Relaxed crystal structures

Au2SbO3 (Pmmm), relaxed in r2SCAN+rVV10:
{"group": "Pmmm", "cell": {"a": 3.36, "b": 3.988, "c": 6.575}, "sites": [["Au", "1a", 0, 0, 0], ["Au", "1f", 0.5, 0.5, 0], ["Sb", "1d", 0.5, 0, 0.5], ["O", "1h", 0.5, 0.5, 0.5], ["O", "2q", 0, 0, 0.31]]}

Au2SbO3 (P-31m), relaxed in r2SCAN+rVV10:
{"group": "P-31m", "cell": {"a": 5.485, "c": 6.905}, "sites": [["Au", "1a", 0, 0, 0], ["Au", "3f", 0.5, 0, 0], ["Sb", "2d", "1/3", "2/3", 0.5], ["O", "6k", 0.4018, 0, 0.3362]]}

Au2SbO3 (P-1), relaxed in r2SCAN+rVV10:
{"group": "P-1", "cell": {"a": 11.825, "b": 4.861, "c": 5.657, "alpha": 89.89, "beta": 87.54, "gamma": 88.53}, "sites": [["Sb", "2i", 0.8852, 1.0169, 0.8564], ["Sb", "2i", 0.8845, 0.4943, 0.355], ["O", "2i", 0.7483, 0.8286, 0.9168], ["O", "2i", 0.7544, 0.7215, 0.4079], ["O", "2i", 0.8339, 0.3065, 1.0808], ["O", "2i", 0.8316, 0.2143, 0.5841], ["O", "2i", 0.0404, 0.188, 0.8594], ["O", "2i", 0.041, 0.3075, 0.3591], ["Au", "2i", 0.6033, 0.6026, 0.7986], ["Au", "2i", 0.5936, 0.6015, 0.3011], ["Au", "2i", 0.6063, 0.1154, 0.0602], ["Au", "2i", 0.6099, 0.1034, 0.5541]]}

Au2SbO3 (P-1), relaxed in r2SCAN+rVV10:
{"group": "P-1", "cell": {"a": 36.258, "b": 4.824, "c": 5.536, "alpha": 90.05, "beta": 92.98, "gamma": 86.93}, "sites": [["Sb", "2i", 0.9624, 0.0271, 0.8279], ["Sb", "2i", 0.9624, 0.5033, 0.328], ["Sb", "2i", 0.8688, 0.5429, 0.3922], ["Sb", "2i", 0.8688, 0.0631, 0.8921], ["Sb", "2i", 0.793, 0.5876, 0.0464], ["Sb", "2i", 0.793, 0.0797, 0.5465], ["O", "2i", 0.0161, 0.1656, 0.8574], ["O", "2i", 0.0161, 0.3213, 0.3573], ["O", "2i", 0.9497, 0.3511, 0.0187], ["O", "2i", 0.9497, 0.1896, 0.5188], ["O", "2i", 0.9154, 0.8634, 0.858], ["O", "2i", 0.9154, 0.705, 0.3583], ["O", "2i", 0.8799, 0.2142, 0.2041], ["O", "2i", 0.8798, 0.3829, 0.7041], ["O", "2i", 0.846, 0.7349, 0.0789], ["O", "2i", 0.846, 0.8896, 0.5789], ["O", "2i", 0.8142, 0.4045, 0.3658], ["O", "2i", 0.8142, 0.2456, 0.8659], ["O", "2i", 0.779, 0.9113, 0.2422], ["O", "2i", 0.779, 0.7673, 0.7423], ["O", "2i", 0.7444, 0.4343, 0.0951], ["O", "2i", 0.7444, 0.2726, 0.595], ["O", "2i", 0.6978, 0.797, 0.6931], ["O", "2i", 0.6979, 0.9476, 0.1932], ["Au", "2i", 0.7202, 0.6199, 0.3949], ["Au", "2i", 0.7203, 0.1066, 0.8948], ["Au", "2i", 0.6379, 0.9064, 0.1262], ["Au", "2i", 0.6381, 0.9069, 0.6267], ["Au", "2i", 0.6421, 0.405, -0.1225], ["Au", "2i", 0.6402, 0.4044, 0.3765], ["Au", "2i", 0.5688, 0.2141, 0.1748], ["Au", "2i", 0.5707, 0.2123, 0.6751], ["Au", "2i", 0.5709, 0.7119, -0.0746], ["Au", "2i", 0.5692, 0.7123, 0.4239], ["Au", "2i", 0.4986, 0.5006, 0.2496], ["Au", "1d", 0.5, 0, 0], ["Au", "1f", 0.5, 0, 0.5]]}

Au2SbO3 (Pnn2), relaxed in r2SCAN+rVV10:
{"group": "Pnn2", "cell": {"a": 5.494, "b": 6.197, "c": 10.735}, "sites": [["Sb", "2a", 0, 0, 0.1], ["Sb", "2b", 0, 0.5, 0.4201], ["O", "4c", 0.1088, 0.2179, 0.2133], ["O", "4c", 0.8302, 0.8072, 0.9587], ["O", "4c", 0.682, 0.1593, 0.066], ["Au", "4c", 0.7475, 0.4912, 0.0305], ["Au", "4c", 0.4237, 0.2424, 0.3111]]}

Au2SbO3 (P-1), relaxed in r2SCAN+rVV10:
{"group": "P-1", "cell": {"a": 35.616, "b": 4.861, "c": 5.577, "alpha": 89.85, "beta": 92.92, "gamma": 90.19}, "sites": [["Sb", "2i", 0.9614, 0.0059, 0.8274], ["Sb", "2i", 0.9619, 0.4925, 0.3253], ["Sb", "2i", 0.8126, 0.9356, 0.5224], ["Sb", "2i", 0.8122, 0.4523, 0.0249], ["Sb", "2i", 0.7357, -0.0506, 0.182], ["Sb", "2i", 0.7357, 0.433, 0.6809], ["O", "2i", 0.0154, 0.1735, 0.8565], ["O", "2i", 0.016, 0.3276, 0.357], ["O", "2i", 0.9478, 0.3209, 0.0235], ["O", "2i", 0.948, 0.1755, 0.5216], ["O", "2i", 0.9131, 0.8302, 0.8784], ["O", "2i", 0.9129, 0.6579, 0.3725], ["O", "2i", 0.8612, 0.1125, 0.4727], ["O", "2i", 0.8614, 0.2847, -0.0213], ["O", "2i", 0.828, 0.6266, 0.3229], ["O", "2i", 0.8277, 0.7631, 0.8245], ["O", "2i", 0.7901, 0.1202, 0.2081], ["O", "2i", 0.7903, 0.2662, 0.7101], ["O", "2i", 0.7604, 0.7655, 0.4909], ["O", "2i", 0.7599, 0.6194, -0.0078], ["O", "2i", 0.7217, 0.2572, 0.3815], ["O", "2i", 0.721, 0.1265, 0.8831], ["O", "2i", 0.6897, 0.7609, 0.2152], ["O", "2i", 0.691, 0.6311, 0.7118], ["Au", "2i", 0.887, -0.0284, 0.1755], ["Au", "2i", 0.8869, 0.4707, 0.675], ["Au", "2i", 0.6418, 0.4823, 0.0564], ["Au", "2i", 0.6377, 0.4865, 0.5566], ["Au", "2i", 0.6397, -0.004, 0.3161], ["Au", "2i", 0.6409, -0.0097, 0.8143], ["Au", "2i", 0.5709, 0.2471, 0.4033], ["Au", "2i", 0.5716, 0.2492, 0.9054], ["Au", "2i", 0.5693, 0.7509, 0.6548], ["Au", "2i", 0.5705, 0.7458, 1.1536], ["Au", "2i", 0.5004, -0.0009, 0.2495], ["Au", "1e", 0.5, 0.5, 0], ["Au", "1h", 0.5, 0.5, 0.5]]}

AuSb2O6 (P-1), relaxed in r2SCAN+rVV10:
{"group": "P-1", "cell": {"a": 8.503, "b": 4.779, "c": 5.499, "alpha": 89.91, "beta": 106.25, "gamma": 89.07}, "sites": [["Sb", "2i", 0.8296, 0.0086, 0.7672], ["Sb", "2i", 0.8309, 0.5013, 0.2665], ["O", "2i", 0.0673, 0.1696, 0.8788], ["O", "2i", 0.0686, 0.3266, 0.3795], ["O", "2i", 0.7704, 0.3344, 0.9369], ["O", "2i", 0.7709, 0.1786, 0.4363], ["O", "2i", 0.6164, 0.8467, 0.7402], ["O", "2i", 0.6166, 0.6722, 0.2376], ["Au", "1d", 0.5, 0, 0], ["Au", "1h", 0.5, 0.5, 0.5]]}

Au2SbO3 (P21/c), relaxed in r2SCAN+rVV10:
{"group": "P2_1/c", "cell": {"a": 36.344, "b": 4.762, "c": 5.528, "beta": 91.53}, "sites": [["Sb", "4e", 0.9623, 0.0102, 0.8346], ["Sb", "4e", 0.8691, 0.4916, 0.4137], ["Sb", "4e", 0.7931, 0.5025, 0.0822], ["O", "4e", 0.0159, 0.1721, 0.854], ["O", "4e", 0.9496, 0.3323, 0.0267], ["O", "4e", 0.9155, 0.8261, 0.8722], ["O", "4e", 0.8801, 0.1639, 0.2247], ["O", "4e", 0.846, 0.6726, 0.1041], ["O", "4e", 0.8146, 0.3299, 0.3978], ["O", "4e", 0.779, 0.8234, 0.2796], ["O", "4e", 0.7447, 0.3316, 0.1372], ["O", "4e", 0.6962, 0.6721, 0.7397], ["Au", "4e", 0.72, 0.5132, 0.4397], ["Au", "4e", 0.6305, 0.7481, 0.1414], ["Au", "4e", 0.6512, 0.2392, 0.3932], ["Au", "4e", 0.5587, 0.7503, 0.3852], ["Au", "4e", 0.5825, 0.2499, 0.1349], ["Au", "4e", 0.4876, 0.7509, 0.1243]]}

Au2SbO3 (P21/c), relaxed in r2SCAN+rVV10:
{"group": "P2_1/c", "cell": {"a": 37.319, "b": 4.749, "c": 5.521, "beta": 92.6}, "sites": [["Sb", "4e", 0.9632, 0.0097, 0.8303], ["Sb", "4e", 0.8723, 0.4923, 0.3975], ["Sb", "4e", 0.7981, 0.5027, 0.0569], ["O", "4e", 0.0155, 0.1719, 0.8557], ["O", "4e", 0.9509, 0.3328, 0.0203], ["O", "4e", 0.9176, 0.8256, 0.862], ["O", "4e", 0.883, 0.1634, 0.2104], ["O", "4e", 0.8498, 0.6721, 0.0847], ["O", "4e", 0.819, 0.3303, 0.3749], ["O", "4e", 0.7847, 0.8265, 0.2503], ["O", "4e", 0.7507, 0.3315, 0.1064], ["O", "4e", 0.7046, 0.6731, 0.7046], ["Au", "4e", 0.7271, 0.5084, 0.4069], ["Au", "4e", 0.6479, 0.7524, 0.1462], ["Au", "4e", 0.6282, 0.249, 0.3915], ["Au", "4e", 0.5818, 0.7496, 0.3944], ["Au", "4e", 0.5563, 0.2514, 0.1326], ["Au", "4e", 0.5132, 0.7513, 0.1317]]}

Au2SbO3 (C2/m), relaxed in r2SCAN+rVV10:
{"group": "C2/m", "cell": {"a": 5.281, "b": 9.12, "c": 29.438, "beta": 93.56}, "sites": [["Au", "4g", 0, 0.1759, 0], ["Au", "4i", 0.0201, 0, 0.8092], ["Au", "4i", 0.1786, 0, 0.5382], ["Au", "4i", 0.4549, 0, 0.3877], ["Au", "8j", 0.0311, 0.1649, 0.612], ["Au", "8j", 0.1795, 0.3341, 0.5374], ["Sb", "8j", 0.0884, 0.3307, 0.2739], ["Sb", "8j", 0.1246, 0.3345, 0.8932], ["O", "4i", 0.2598, 0, 0.1454], ["O", "4i", 0.2995, 0, 0.7633], ["O", "4i", 0.4765, 0, 0.0698], ["O", "4i", 0.483, 0, 0.3112], ["O", "8j", 0.0424, 0.1828, 0.0687], ["O", "8j", 0.0867, 0.1867, 0.6876], ["O", "8j", 0.1979, 0.3099, 0.1426], ["O", "8j", 0.2347, 0.3131, 0.7623]]}

AuSb2O6 (C2/m), relaxed in r2SCAN+rVV10:
{"group": "C2/m", "cell": {"a": 5.469, "b": 8.888, "c": 4.864, "beta": 99.3}, "sites": [["Au", "2a", 0, 0, 0], ["Sb", "4h", 0, 0.3335, 0.5], ["O", "4i", 0.5937, 0, 0.2741], ["O", "8j", 0.156, 0.182, 0.2763]]}
